Relaxed structures from a DFT study of an adlayer of MoCp on Mo(111)

They can include metastable forms and reference structures, such as a clean host or a free molecule. Learned potentials proposed many of the starting structures, and made any amorphous part.

A slab (C30H30Mo114), relaxed in rev-vdW-DF2 with the first 54 atoms held:
174
Lattice="13.3588 0 0 -6.6794 11.5691 0 0 0 30" pbc="T T F"
Mo 0 2.571 6
Mo 4.453 2.571 6
Mo 8.906 2.571 6
Mo -2.226 6.427 6
Mo 2.227 6.427 6
Mo 6.679 6.427 6
Mo -4.453 10.284 6
Mo 0 10.284 6
Mo 4.453 10.284 6
Mo 2.227 1.286 6.909
Mo 6.679 1.286 6.909
Mo 11.132 1.286 6.909
Mo 0 5.142 6.909
Mo 4.453 5.142 6.909
Mo 8.906 5.142 6.909
Mo -2.226 8.998 6.909
Mo 2.226 8.998 6.909
Mo 6.679 8.998 6.909
Mo 0 0 7.818
Mo 4.453 0 7.818
Mo 8.906 0 7.818
Mo -2.227 3.856 7.818
Mo 2.226 3.856 7.818
Mo 6.679 3.856 7.818
Mo -4.453 7.713 7.818
Mo 0 7.713 7.818
Mo 4.453 7.713 7.818
Mo 0 2.571 8.727
Mo 4.453 2.571 8.727
Mo 8.906 2.571 8.727
Mo -2.226 6.427 8.727
Mo 2.227 6.427 8.727
Mo 6.679 6.427 8.727
Mo -4.453 10.284 8.727
Mo 0 10.284 8.727
Mo 4.453 10.284 8.727
Mo 2.227 1.286 9.636
Mo 6.679 1.286 9.636
Mo 11.132 1.286 9.636
Mo 0 5.142 9.636
Mo 4.453 5.142 9.636
Mo 8.906 5.142 9.636
Mo -2.226 8.998 9.636
Mo 2.226 8.998 9.636
Mo 6.679 8.998 9.636
Mo 0 0 10.545
Mo 4.453 0 10.545
Mo 8.906 0 10.545
Mo -2.227 3.856 10.545
Mo 2.226 3.856 10.545
Mo 6.679 3.856 10.545
Mo -4.453 7.713 10.545
Mo 0 7.713 10.545
Mo 4.453 7.713 10.545
Mo 0 2.587 11.475
Mo 4.454 2.577 11.464
Mo 8.902 2.583 11.474
Mo -2.234 6.421 11.473
Mo 2.231 6.416 11.46
Mo 6.678 6.418 11.471
Mo -4.451 10.278 11.457
Mo -0.005 10.281 11.481
Mo 4.455 10.28 11.47
Mo 2.225 1.281 12.377
Mo 6.69 1.276 12.395
Mo 11.13 1.294 12.388
Mo -0.007 5.144 12.387
Mo 4.459 5.136 12.386
Mo 8.907 5.141 12.39
Mo -2.228 8.991 12.381
Mo 2.225 8.991 12.351
Mo 6.673 8.995 12.373
Mo 0.007 0.015 13.235
Mo 2.235 11.563 13.248
Mo 4.45 0 13.287
Mo 2.239 3.844 13.319
Mo -2.22 3.861 13.319
Mo 6.674 3.855 13.333
Mo 0.009 7.697 13.273
Mo 4.455 7.705 13.289
Mo 8.896 7.693 13.312
Mo 2.249 6.415 14.144
Mo 4.484 2.562 14.194
Mo 8.891 2.607 14.204
Mo -2.249 6.428 14.208
Mo 6.674 6.421 14.194
Mo -4.468 10.258 14.156
Mo 4.484 10.271 14.194
Mo -0.009 2.596 14.271
Mo -0.015 10.27 14.256
Mo 2.207 1.247 15.046
Mo 11.136 1.278 15.033
Mo 2.229 9.018 15.029
Mo 6.724 1.266 15.101
Mo 4.44 5.114 15.133
Mo 0.003 5.157 15.09
Mo -2.216 8.985 15.081
Mo 6.664 9.029 15.053
Mo 8.933 5.113 15.156
Mo 0.052 0.039 15.848
Mo 8.943 0.063 15.769
Mo -0.035 7.646 15.832
Mo 2.275 3.892 15.902
Mo 11.085 3.9 15.935
Mo -4.439 7.742 15.942
Mo -2.316 11.537 15.87
Mo 6.678 3.819 16.01
Mo 4.467 7.691 15.995
Mo 2.269 6.479 16.694
Mo -4.522 10.228 16.705
Mo 4.364 2.406 16.811
Mo 6.654 6.446 16.79
Mo 9.046 2.409 16.906
Mo -2.112 6.504 16.923
C 2.496 9.771 17.088
C 1.483 8.699 17.384
H 0.456 9.102 17.458
C 3.763 9.238 17.644
H 2.112 10.72 17.566
H 4.669 9.824 17.778
H 5.729 11.404 17.766
H 2.185 0.564 18.059
H 7.179 9.189 18.123
H 8.722 5.026 18.248
C 3.046 1.167 18.337
H 6.319 3.863 18.325
H 3.787 11.549 18.319
H 11.706 2.34 18.427
C 2.057 7.817 18.415
C 3.452 8.112 18.448
H -1.885 11.311 18.42
C 6.667 11.351 18.362
C 4.406 0.765 18.496
C 9.979 0.923 18.523
C 6.526 4.927 18.49
C 7.815 5.524 18.547
H 0.467 5.966 18.521
C 10.65 2.175 18.626
C 7.423 10.139 18.611
C 2.93 2.538 18.699
H 1.997 3.102 18.743
C -0.543 6.308 18.717
H -0.493 8.569 18.745
H 4.494 5.779 18.847
C 5.567 5.932 18.817
C -1.045 7.642 18.776
C 8.621 1.112 18.916
C 7.657 6.894 18.882
H 7.855 0.342 18.982
C 5.118 1.889 19.024
C -1.603 5.426 19.022
H 8.447 7.62 19.021
C 9.713 3.112 19.125
H -1.483 4.357 19.144
C 6.272 7.142 19.065
C -2.416 7.576 19.115
C 4.204 2.963 19.171
H 4.09 7.695 19.21
H 6.155 1.869 19.321
C 8.464 2.475 19.28
C -2.749 6.217 19.307
H 1.531 7.42 19.28
H -3.052 8.441 19.281
H 9.921 4.12 19.421
H 5.873 8.098 19.384
C 0.22 0.648 19.463
H -0.196 1.641 19.605
H 4.424 3.928 19.608
H 7.594 2.953 19.712
H 9.67 5.879 19.71
C -5.252 10.314 19.843
C 1.107 0.016 20.35
H -4.606 9.585 20.332
H 1.504 0.453 21.264

A slab (C35H35Mo115), relaxed in rev-vdW-DF2 with the first 54 atoms held:
185
Lattice="13.3588 0 0 -6.6794 11.5691 0 0 0 30" pbc="T T F"
Mo 0 2.571 6
Mo 4.453 2.571 6
Mo 8.906 2.571 6
Mo -2.226 6.427 6
Mo 2.227 6.427 6
Mo 6.679 6.427 6
Mo -4.453 10.284 6
Mo 0 10.284 6
Mo 4.453 10.284 6
Mo 2.227 1.286 6.909
Mo 6.679 1.286 6.909
Mo 11.132 1.286 6.909
Mo 0 5.142 6.909
Mo 4.453 5.142 6.909
Mo 8.906 5.142 6.909
Mo -2.226 8.998 6.909
Mo 2.226 8.998 6.909
Mo 6.679 8.998 6.909
Mo 0 0 7.818
Mo 4.453 0 7.818
Mo 8.906 0 7.818
Mo -2.227 3.856 7.818
Mo 2.226 3.856 7.818
Mo 6.679 3.856 7.818
Mo -4.453 7.713 7.818
Mo 0 7.713 7.818
Mo 4.453 7.713 7.818
Mo 0 2.571 8.727
Mo 4.453 2.571 8.727
Mo 8.906 2.571 8.727
Mo -2.226 6.427 8.727
Mo 2.227 6.427 8.727
Mo 6.679 6.427 8.727
Mo -4.453 10.284 8.727
Mo 0 10.284 8.727
Mo 4.453 10.284 8.727
Mo 2.227 1.286 9.636
Mo 6.679 1.286 9.636
Mo 11.132 1.286 9.636
Mo 0 5.142 9.636
Mo 4.453 5.142 9.636
Mo 8.906 5.142 9.636
Mo -2.226 8.998 9.636
Mo 2.226 8.998 9.636
Mo 6.679 8.998 9.636
Mo 0 0 10.545
Mo 4.453 0 10.545
Mo 8.906 0 10.545
Mo -2.227 3.856 10.545
Mo 2.226 3.856 10.545
Mo 6.679 3.856 10.545
Mo -4.453 7.713 10.545
Mo 0 7.713 10.545
Mo 4.453 7.713 10.545
Mo -0.001 2.579 11.478
Mo 4.457 2.581 11.461
Mo 8.907 2.585 11.468
Mo -2.233 6.428 11.478
Mo 2.232 6.423 11.466
Mo 6.681 6.42 11.476
Mo -4.46 10.271 11.459
Mo -0.006 10.275 11.471
Mo 4.46 10.278 11.478
Mo 2.228 1.281 12.37
Mo 6.696 1.285 12.37
Mo 11.137 1.292 12.384
Mo 4.453 5.135 12.397
Mo 8.915 5.15 12.392
Mo -0.008 5.152 12.362
Mo -2.232 8.986 12.381
Mo 2.223 8.978 12.373
Mo 6.679 8.991 12.381
Mo 4.445 0.003 13.233
Mo 2.234 11.557 13.222
Mo 0.021 0.003 13.275
Mo 2.218 3.843 13.279
Mo -2.208 3.871 13.315
Mo 6.676 3.865 13.31
Mo 0.009 7.707 13.282
Mo 4.466 7.697 13.298
Mo 8.884 7.701 13.328
Mo 0.006 2.579 14.228
Mo 4.476 2.562 14.174
Mo 8.91 2.632 14.176
Mo -2.255 6.436 14.226
Mo 2.242 6.397 14.168
Mo 6.691 6.396 14.213
Mo -4.444 10.275 14.164
Mo -0.053 10.275 14.215
Mo 4.468 10.282 14.187
Mo 6.745 1.259 15.035
Mo 11.13 1.29 15.007
Mo 2.224 1.265 15.079
Mo -0.022 5.156 15.069
Mo -2.224 8.988 15.078
Mo 2.235 9.026 15.052
Mo 6.668 9.016 15.077
Mo 4.417 5.113 15.166
Mo 8.962 5.121 15.18
Mo 8.878 0.099 15.726
Mo 4.36 0.001 15.898
Mo -0.046 7.656 15.892
Mo 4.515 7.683 15.926
Mo -6.593 11.558 15.898
Mo 2.29 3.826 15.993
Mo 6.683 3.806 16.002
Mo -2.224 3.87 15.982
Mo -4.468 7.742 15.951
Mo 4.642 2.336 16.81
Mo 2.151 6.576 16.804
Mo -4.507 10.326 16.779
Mo 9.082 2.438 16.875
Mo 6.647 6.411 16.85
Mo -2.105 6.576 17.067
C 2.157 9.856 17.078
C 3.543 9.377 17.203
H 4.374 10.073 17.172
Mo 0.245 4.987 17.543
C 1.333 8.752 17.635
H 1.883 10.838 17.561
H 2.709 3.159 17.81
H 5.714 10.874 17.781
H 0.318 9 17.941
H -0.551 11.158 17.894
C 5.291 0.263 18.087
H 11.846 2.304 18.091
H 6.413 3.618 18.106
C 3.548 8.194 18.058
H 0.338 2.006 18.227
H 7.412 8.966 18.19
C -2.809 11.426 18.206
C 1.807 3.662 18.319
C 6.484 4.711 18.325
H -1.458 9.294 18.257
H 3.812 11.554 18.257
C 10.814 2.192 18.405
H 8.665 5.027 18.36
C 10.083 0.968 18.455
C 2.191 7.925 18.478
C 6.533 10.957 18.514
H 4.356 5.275 18.631
C 7.694 5.4 18.634
C -1.767 8.316 18.598
H -4.004 8.486 18.566
H -3.089 10.419 18.575
C 0.629 2.944 18.687
C 5.396 5.54 18.747
C -3.122 7.878 18.722
H 4.394 7.967 18.678
C 7.536 9.932 18.709
C 5.464 1.525 18.777
C 3.23 0.989 18.861
C 9.986 3.214 18.944
C 8.803 1.248 19.003
H 2.168 1.03 19.087
H 6.413 1.894 19.138
H 10.297 4.241 19.07
C -0.929 7.286 19.105
H 8.029 0.515 19.215
C 4.176 1.94 19.24
C 1.92 4.787 19.214
C 7.352 6.644 19.212
C 8.736 2.637 19.289
H 2.769 5.454 19.319
C -3.094 6.599 19.342
C 5.948 6.709 19.316
H 0.136 7.345 19.262
H 1.945 7.537 19.468
C -1.765 6.233 19.559
H 8.001 7.408 19.613
C 13.114 0.123 19.712
H 9.437 6.029 19.72
H 3.969 2.842 19.814
H 7.912 3.161 19.763
C 0.05 3.594 19.806
H 5.445 7.515 19.841
H 12.419 0.931 19.917
C -5.325 10.093 20.04
C 0.842 4.711 20.137
H -1.46 5.345 20.087
H -0.865 3.287 20.309
H -4.545 9.497 20.513
C -5.989 11.171 20.633
H 0.652 5.417 20.943
H -5.807 11.559 21.634

A slab (C35H35Mo115), relaxed in rev-vdW-DF2 with the first 54 atoms held:
185
Lattice="13.3588 0 0 -6.6794 11.5691 0 0 0 30" pbc="T T F"
Mo 0 2.571 6
Mo 4.453 2.571 6
Mo 8.906 2.571 6
Mo -2.226 6.427 6
Mo 2.227 6.427 6
Mo 6.679 6.427 6
Mo -4.453 10.284 6
Mo 0 10.284 6
Mo 4.453 10.284 6
Mo 2.227 1.286 6.909
Mo 6.679 1.286 6.909
Mo 11.132 1.286 6.909
Mo 0 5.142 6.909
Mo 4.453 5.142 6.909
Mo 8.906 5.142 6.909
Mo -2.226 8.998 6.909
Mo 2.226 8.998 6.909
Mo 6.679 8.998 6.909
Mo 0 0 7.818
Mo 4.453 0 7.818
Mo 8.906 0 7.818
Mo -2.227 3.856 7.818
Mo 2.226 3.856 7.818
Mo 6.679 3.856 7.818
Mo -4.453 7.713 7.818
Mo 0 7.713 7.818
Mo 4.453 7.713 7.818
Mo 0 2.571 8.727
Mo 4.453 2.571 8.727
Mo 8.906 2.571 8.727
Mo -2.226 6.427 8.727
Mo 2.227 6.427 8.727
Mo 6.679 6.427 8.727
Mo -4.453 10.284 8.727
Mo 0 10.284 8.727
Mo 4.453 10.284 8.727
Mo 2.227 1.286 9.636
Mo 6.679 1.286 9.636
Mo 11.132 1.286 9.636
Mo 0 5.142 9.636
Mo 4.453 5.142 9.636
Mo 8.906 5.142 9.636
Mo -2.226 8.998 9.636
Mo 2.226 8.998 9.636
Mo 6.679 8.998 9.636
Mo 0 0 10.545
Mo 4.453 0 10.545
Mo 8.906 0 10.545
Mo -2.227 3.856 10.545
Mo 2.226 3.856 10.545
Mo 6.679 3.856 10.545
Mo -4.453 7.713 10.545
Mo 0 7.713 10.545
Mo 4.453 7.713 10.545
Mo 0.012 2.588 11.479
Mo 4.454 2.578 11.468
Mo 8.906 2.58 11.462
Mo -2.229 6.436 11.477
Mo 2.229 6.416 11.466
Mo 6.679 6.422 11.464
Mo -4.45 10.271 11.458
Mo -0.013 10.282 11.476
Mo 4.446 10.271 11.467
Mo 2.239 1.289 12.381
Mo 6.686 1.282 12.386
Mo 11.131 1.292 12.372
Mo 4.444 5.128 12.399
Mo -0.001 5.161 12.372
Mo 8.929 5.154 12.386
Mo -2.229 8.993 12.388
Mo 2.208 8.983 12.372
Mo 6.672 8.983 12.372
Mo 0.008 0.004 13.218
Mo 2.215 11.559 13.233
Mo 4.441 0.005 13.274
Mo 2.244 3.832 13.336
Mo -2.203 3.88 13.291
Mo 6.682 3.857 13.294
Mo 0.01 7.723 13.305
Mo 4.446 7.685 13.29
Mo 8.896 7.697 13.317
Mo 0.017 2.598 14.238
Mo 4.497 2.558 14.233
Mo 8.908 2.631 14.172
Mo -2.197 6.443 14.22
Mo 2.198 6.41 14.178
Mo 6.697 6.381 14.176
Mo -4.459 10.27 14.174
Mo -0.066 10.268 14.235
Mo 4.43 10.268 14.188
Mo 11.102 1.302 14.971
Mo 6.648 8.983 15.035
Mo 2.234 1.256 15.094
Mo 6.736 1.26 15.076
Mo 0.012 5.122 15.071
Mo 4.433 5.133 15.149
Mo 8.965 5.13 15.146
Mo -2.269 9.002 15.107
Mo 2.232 9.049 15.082
Mo 13.342 0.005 15.727
Mo 8.905 0.1 15.751
Mo 4.504 7.668 15.844
Mo 8.865 7.72 15.925
Mo -2.385 11.552 15.911
Mo 2.272 3.847 16.001
Mo -2.182 3.91 15.968
Mo 6.739 3.858 15.983
Mo -0.031 7.677 16.052
Mo 6.658 6.412 16.821
Mo 2.168 6.506 16.789
Mo 4.621 2.367 16.855
Mo 9.119 2.481 16.851
Mo -2.057 6.466 16.931
Mo -4.799 10.258 16.861
C 2.052 9.871 17.121
C 3.057 8.801 17.474
Mo 0.215 4.986 17.643
C 0.748 9.311 17.558
H 2.266 10.861 17.625
H -1.342 2.369 17.71
H 4.106 9.116 17.65
H -0.123 9.95 17.691
H 5.688 11.211 17.693
H 6.798 3.64 18.03
H -2.412 11.091 17.992
C 11.015 2.314 18.148
C 6.67 10.881 18.092
H 10.645 0.103 18.239
H 6.842 0.454 18.206
C 4.614 0.564 18.238
C 6.618 4.723 18.255
H 4.389 4.977 18.254
H -3.709 7.197 18.26
H 6.339 8.701 18.252
H -1.975 9.204 18.335
C 10.286 1.111 18.414
H 1.042 1.228 18.436
C 2.415 7.902 18.444
C 0.998 8.174 18.381
C 5.948 0.962 18.546
C 5.364 5.374 18.518
C 6.974 9.544 18.48
C 1.032 0.155 18.579
H 2.261 3.117 18.633
C 10.269 3.399 18.705
H 10.607 4.43 18.75
C 3.746 1.536 18.848
H 8.712 5.332 18.751
C 7.658 5.559 18.778
H 2.685 1.466 18.926
C -2.83 7.23 18.958
C 9.105 1.461 19.116
C 1.5 3.736 19.089
C 5.649 6.614 19.134
H 0.253 7.798 19.068
C -2.114 8.479 19.13
C -5.148 9.558 19.167
C -4.695 10.893 19.229
C 5.884 2.122 19.341
C 9.084 2.87 19.276
C 7.051 6.697 19.332
H 2.906 7.524 19.339
H -0.279 2.397 19.367
C 0.168 3.379 19.437
H 8.379 0.761 19.52
C 4.537 2.495 19.506
C 1.706 5.093 19.474
H 2.669 5.59 19.479
H 4.926 7.356 19.462
H -4.59 8.738 19.601
H 6.723 2.642 19.778
H 8.361 3.453 19.833
H -3.8 11.19 19.758
H 7.561 7.477 19.874
C -0.451 4.514 20.015
C 0.486 5.567 20.041
H 4.17 3.341 20.084
C -2.929 6.643 20.277
H -1.458 4.575 20.408
H 9.897 5.731 20.541
H 0.294 6.544 20.476
C -1.717 8.582 20.453
H -1.135 9.398 20.884
C -2.233 7.45 21.164
H -2.096 7.253 22.227

A slab (C35H35Mo115), relaxed in rev-vdW-DF2 with the first 54 atoms held:
185
Lattice="13.3588 0 0 -6.6794 11.5691 0 0 0 30" pbc="T T F"
Mo 0 2.571 6
Mo 4.453 2.571 6
Mo 8.906 2.571 6
Mo -2.226 6.427 6
Mo 2.227 6.427 6
Mo 6.679 6.427 6
Mo -4.453 10.284 6
Mo 0 10.284 6
Mo 4.453 10.284 6
Mo 2.227 1.286 6.909
Mo 6.679 1.286 6.909
Mo 11.132 1.286 6.909
Mo 0 5.142 6.909
Mo 4.453 5.142 6.909
Mo 8.906 5.142 6.909
Mo -2.226 8.998 6.909
Mo 2.226 8.998 6.909
Mo 6.679 8.998 6.909
Mo 0 0 7.818
Mo 4.453 0 7.818
Mo 8.906 0 7.818
Mo -2.227 3.856 7.818
Mo 2.226 3.856 7.818
Mo 6.679 3.856 7.818
Mo -4.453 7.713 7.818
Mo 0 7.713 7.818
Mo 4.453 7.713 7.818
Mo 0 2.571 8.727
Mo 4.453 2.571 8.727
Mo 8.906 2.571 8.727
Mo -2.226 6.427 8.727
Mo 2.227 6.427 8.727
Mo 6.679 6.427 8.727
Mo -4.453 10.284 8.727
Mo 0 10.284 8.727
Mo 4.453 10.284 8.727
Mo 2.227 1.286 9.636
Mo 6.679 1.286 9.636
Mo 11.132 1.286 9.636
Mo 0 5.142 9.636
Mo 4.453 5.142 9.636
Mo 8.906 5.142 9.636
Mo -2.226 8.998 9.636
Mo 2.226 8.998 9.636
Mo 6.679 8.998 9.636
Mo 0 0 10.545
Mo 4.453 0 10.545
Mo 8.906 0 10.545
Mo -2.227 3.856 10.545
Mo 2.226 3.856 10.545
Mo 6.679 3.856 10.545
Mo -4.453 7.713 10.545
Mo 0 7.713 10.545
Mo 4.453 7.713 10.545
Mo -0.002 2.58 11.472
Mo 4.456 2.58 11.46
Mo 8.908 2.585 11.472
Mo -2.242 6.43 11.48
Mo 2.236 6.425 11.467
Mo 6.682 6.427 11.479
Mo -4.46 10.266 11.454
Mo -0.007 10.271 11.471
Mo 4.46 10.278 11.485
Mo 2.229 1.284 12.364
Mo 6.698 1.281 12.369
Mo 11.131 1.294 12.38
Mo 4.458 5.139 12.391
Mo 8.915 5.146 12.397
Mo -0.011 5.156 12.352
Mo -2.238 8.988 12.382
Mo 2.228 8.977 12.367
Mo 6.685 8.983 12.38
Mo 4.45 0.005 13.231
Mo 2.232 11.553 13.229
Mo 0.02 0 13.267
Mo 2.218 3.848 13.276
Mo -2.214 3.871 13.316
Mo 6.678 3.86 13.297
Mo 0.004 7.703 13.279
Mo 4.478 7.703 13.305
Mo 8.868 7.705 13.347
Mo 0.01 2.589 14.207
Mo 4.484 2.569 14.164
Mo 8.903 2.621 14.192
Mo -2.261 6.436 14.222
Mo 2.242 6.394 14.157
Mo 6.69 6.388 14.229
Mo -4.455 10.292 14.174
Mo -0.054 10.268 14.212
Mo 4.48 10.284 14.197
Mo 6.745 1.257 15.041
Mo 11.123 1.305 15.006
Mo 2.23 9.013 15.042
Mo 2.246 1.284 15.07
Mo -0.03 5.157 15.075
Mo -2.218 8.985 15.088
Mo 4.413 5.1 15.156
Mo 8.963 5.112 15.2
Mo 6.667 9.031 15.194
Mo 8.872 0.075 15.737
Mo 4.41 0.017 15.893
Mo 0.108 0.114 15.874
Mo 4.483 7.637 15.924
Mo -0.064 7.654 15.891
Mo 2.284 3.827 15.995
Mo 6.679 3.801 16.006
Mo 11.112 3.857 15.989
Mo -4.437 7.706 15.957
Mo -4.439 10.298 16.741
Mo 4.631 2.377 16.81
Mo 2.142 6.544 16.789
Mo 9.072 2.381 16.931
Mo 6.647 6.373 16.857
Mo -2.129 6.572 17.099
H 6.052 9.062 17.102
C 2.095 9.786 17.078
C 3.498 9.355 17.187
H 4.282 10.098 17.226
H 11.795 0.08 17.509
Mo 0.152 4.993 17.508
C 6.671 9.997 17.454
H 1.792 10.769 17.539
C 1.314 8.664 17.657
H 2.536 3.042 17.757
H -0.563 11.209 17.939
H 6.38 3.565 18.05
C 3.549 8.16 18.036
H 0.292 8.875 17.965
C 5.99 11.182 17.982
C 5.228 0.257 18.093
H 0.167 1.96 18.154
C -2.83 11.28 18.201
C 1.641 3.598 18.262
C 6.447 4.665 18.279
H 11.698 2.08 18.431
H 8.634 4.954 18.388
C 2.205 7.858 18.487
C 7.61 9.623 18.521
H -2.982 10.237 18.54
H 3.511 11.396 18.501
C 9.837 0.841 18.634
H 4.315 5.239 18.583
H 7.873 8.572 18.571
H -1.281 9.133 18.637
C 10.644 2.013 18.653
C 0.501 2.842 18.691
C 7.659 5.323 18.656
C 5.358 5.481 18.73
H 4.41 7.96 18.652
C 5.27 1.522 18.805
C -1.618 8.119 18.82
C 3.095 0.764 18.872
C 8.53 1.202 19.042
C -2.975 7.755 19.019
H -3.806 8.443 19.012
H 2.031 0.717 19.092
C 9.831 3.087 19.09
C -0.808 6.979 19.113
H 7.699 0.516 19.175
C 3.936 1.809 19.238
H 6.162 1.952 19.244
H 10.183 4.093 19.246
H 0.265 6.968 19.239
C 8.523 2.589 19.325
C 1.856 4.599 19.287
C 7.318 6.511 19.332
C 6.381 11.367 19.342
H 2.703 5.275 19.351
C -3.004 6.396 19.407
C 5.911 6.6 19.392
C -1.682 5.912 19.462
H 1.993 7.467 19.483
H 7.7 3.16 19.734
C 7.338 10.425 19.674
H 3.632 2.683 19.812
H -1.383 4.946 19.845
H 9.499 5.846 19.755
H 7.989 7.202 19.826
H 5.384 7.379 19.936
H 12.677 0.574 20.001
C 0.149 3.258 20.005
C 0.971 4.329 20.369
H -0.67 2.854 20.601
H -5.528 10.329 20.642
H 0.904 4.905 21.291

A slab (C35H35Mo115), relaxed in rev-vdW-DF2 with the first 54 atoms held:
185
Lattice="13.3588 0 0 -6.6794 11.5691 0 0 0 30" pbc="T T F"
Mo 0 2.571 6
Mo 4.453 2.571 6
Mo 8.906 2.571 6
Mo -2.226 6.427 6
Mo 2.227 6.427 6
Mo 6.679 6.427 6
Mo -4.453 10.284 6
Mo 0 10.284 6
Mo 4.453 10.284 6
Mo 2.227 1.286 6.909
Mo 6.679 1.286 6.909
Mo 11.132 1.286 6.909
Mo 0 5.142 6.909
Mo 4.453 5.142 6.909
Mo 8.906 5.142 6.909
Mo -2.226 8.998 6.909
Mo 2.226 8.998 6.909
Mo 6.679 8.998 6.909
Mo 0 0 7.818
Mo 4.453 0 7.818
Mo 8.906 0 7.818
Mo -2.227 3.856 7.818
Mo 2.226 3.856 7.818
Mo 6.679 3.856 7.818
Mo -4.453 7.713 7.818
Mo 0 7.713 7.818
Mo 4.453 7.713 7.818
Mo 0 2.571 8.727
Mo 4.453 2.571 8.727
Mo 8.906 2.571 8.727
Mo -2.226 6.427 8.727
Mo 2.227 6.427 8.727
Mo 6.679 6.427 8.727
Mo -4.453 10.284 8.727
Mo 0 10.284 8.727
Mo 4.453 10.284 8.727
Mo 2.227 1.286 9.636
Mo 6.679 1.286 9.636
Mo 11.132 1.286 9.636
Mo 0 5.142 9.636
Mo 4.453 5.142 9.636
Mo 8.906 5.142 9.636
Mo -2.226 8.998 9.636
Mo 2.226 8.998 9.636
Mo 6.679 8.998 9.636
Mo 0 0 10.545
Mo 4.453 0 10.545
Mo 8.906 0 10.545
Mo -2.227 3.856 10.545
Mo 2.226 3.856 10.545
Mo 6.679 3.856 10.545
Mo -4.453 7.713 10.545
Mo 0 7.713 10.545
Mo 4.453 7.713 10.545
Mo -0.001 2.579 11.478
Mo 4.456 2.58 11.461
Mo 8.907 2.585 11.468
Mo -2.233 6.427 11.478
Mo 2.231 6.422 11.467
Mo 6.681 6.42 11.475
Mo -4.461 10.271 11.459
Mo -0.007 10.274 11.471
Mo 4.46 10.278 11.479
Mo 2.227 1.28 12.37
Mo 6.696 1.283 12.37
Mo 11.136 1.292 12.384
Mo 4.453 5.134 12.397
Mo 8.915 5.149 12.392
Mo -0.008 5.152 12.363
Mo -2.232 8.986 12.382
Mo 2.223 8.977 12.372
Mo 6.679 8.99 12.381
Mo 4.444 0.002 13.234
Mo 2.234 11.556 13.222
Mo 0.021 0.002 13.276
Mo 2.217 3.842 13.279
Mo -2.208 3.87 13.315
Mo 6.675 3.863 13.306
Mo 0.008 7.707 13.283
Mo 4.466 7.697 13.297
Mo 8.884 7.7 13.329
Mo 0.005 2.577 14.228
Mo 4.475 2.561 14.173
Mo 8.908 2.631 14.175
Mo -2.255 6.436 14.227
Mo 2.241 6.397 14.169
Mo 6.69 6.394 14.213
Mo -4.445 10.274 14.165
Mo -0.055 10.274 14.215
Mo 4.467 10.282 14.186
Mo 6.744 1.256 15.034
Mo 11.13 1.288 15.007
Mo 2.234 9.024 15.049
Mo 2.224 1.264 15.081
Mo -0.022 5.156 15.07
Mo -2.226 8.986 15.08
Mo 6.666 9.014 15.077
Mo 4.414 5.112 15.165
Mo 8.962 5.119 15.18
Mo 8.875 0.096 15.726
Mo 4.358 0 15.901
Mo -0.046 7.655 15.895
Mo 4.516 7.682 15.924
Mo -6.595 11.557 15.901
Mo 2.29 3.823 15.993
Mo 6.681 3.804 15.999
Mo -2.226 3.869 15.981
Mo 8.887 7.739 15.952
Mo 4.645 2.336 16.81
Mo 6.641 6.404 16.849
Mo 2.151 6.577 16.807
Mo -4.509 10.323 16.779
Mo 9.081 2.433 16.874
Mo -2.106 6.573 17.069
C 2.149 9.85 17.076
H 4.364 10.088 17.149
C 3.541 9.384 17.193
Mo 0.244 4.984 17.542
C 1.34 8.742 17.646
H 1.872 10.832 17.558
H 2.706 3.15 17.807
H 5.716 10.844 17.772
H -0.55 11.161 17.897
H 0.327 8.984 17.964
C 5.287 0.261 18.086
H 11.841 2.301 18.096
H 6.454 3.595 18.084
C 3.564 8.208 18.056
H 0.336 2 18.232
H 7.421 8.949 18.193
C -2.81 11.414 18.208
C 1.806 3.656 18.316
C 6.5 4.691 18.305
H -1.449 9.284 18.267
H 3.807 11.549 18.259
C 10.809 2.187 18.408
H 8.674 5.045 18.352
C 10.078 0.963 18.456
C 2.212 7.926 18.485
C 6.534 10.94 18.505
H 4.362 5.199 18.628
C 7.696 5.398 18.629
C -1.762 8.307 18.605
H -3.999 8.485 18.578
H -3.078 10.405 18.579
C 0.63 2.938 18.69
C 5.396 5.488 18.743
C -3.119 7.875 18.732
H 4.423 7.991 18.664
C 7.538 9.917 18.71
C 5.453 1.525 18.779
C 3.222 0.971 18.867
C 9.98 3.209 18.946
C 8.797 1.243 19.003
H 2.16 1.006 19.096
H 6.399 1.895 19.147
H 10.29 4.236 19.074
C -0.927 7.271 19.106
H 8.022 0.51 19.213
C 4.162 1.929 19.242
C 1.921 4.784 19.206
C 7.328 6.624 19.23
C 8.73 2.631 19.29
H 2.769 5.453 19.305
C -3.095 6.595 19.349
C 5.922 6.656 19.335
H 0.139 7.324 19.26
H 1.973 7.536 19.476
C -1.767 6.221 19.559
H 7.965 7.395 19.639
C 13.105 0.106 19.704
H 9.432 6.031 19.728
H 3.949 2.83 19.818
H 7.906 3.155 19.764
C 0.054 3.59 19.81
H 12.405 0.912 19.904
H 5.393 7.433 19.877
C -5.331 10.082 20.042
C 0.845 4.71 20.132
H -1.466 5.329 20.083
H -0.858 3.282 20.317
H -4.55 9.491 20.521
C -6.003 11.159 20.63
H 0.651 5.424 20.931
H -5.827 11.549 21.632
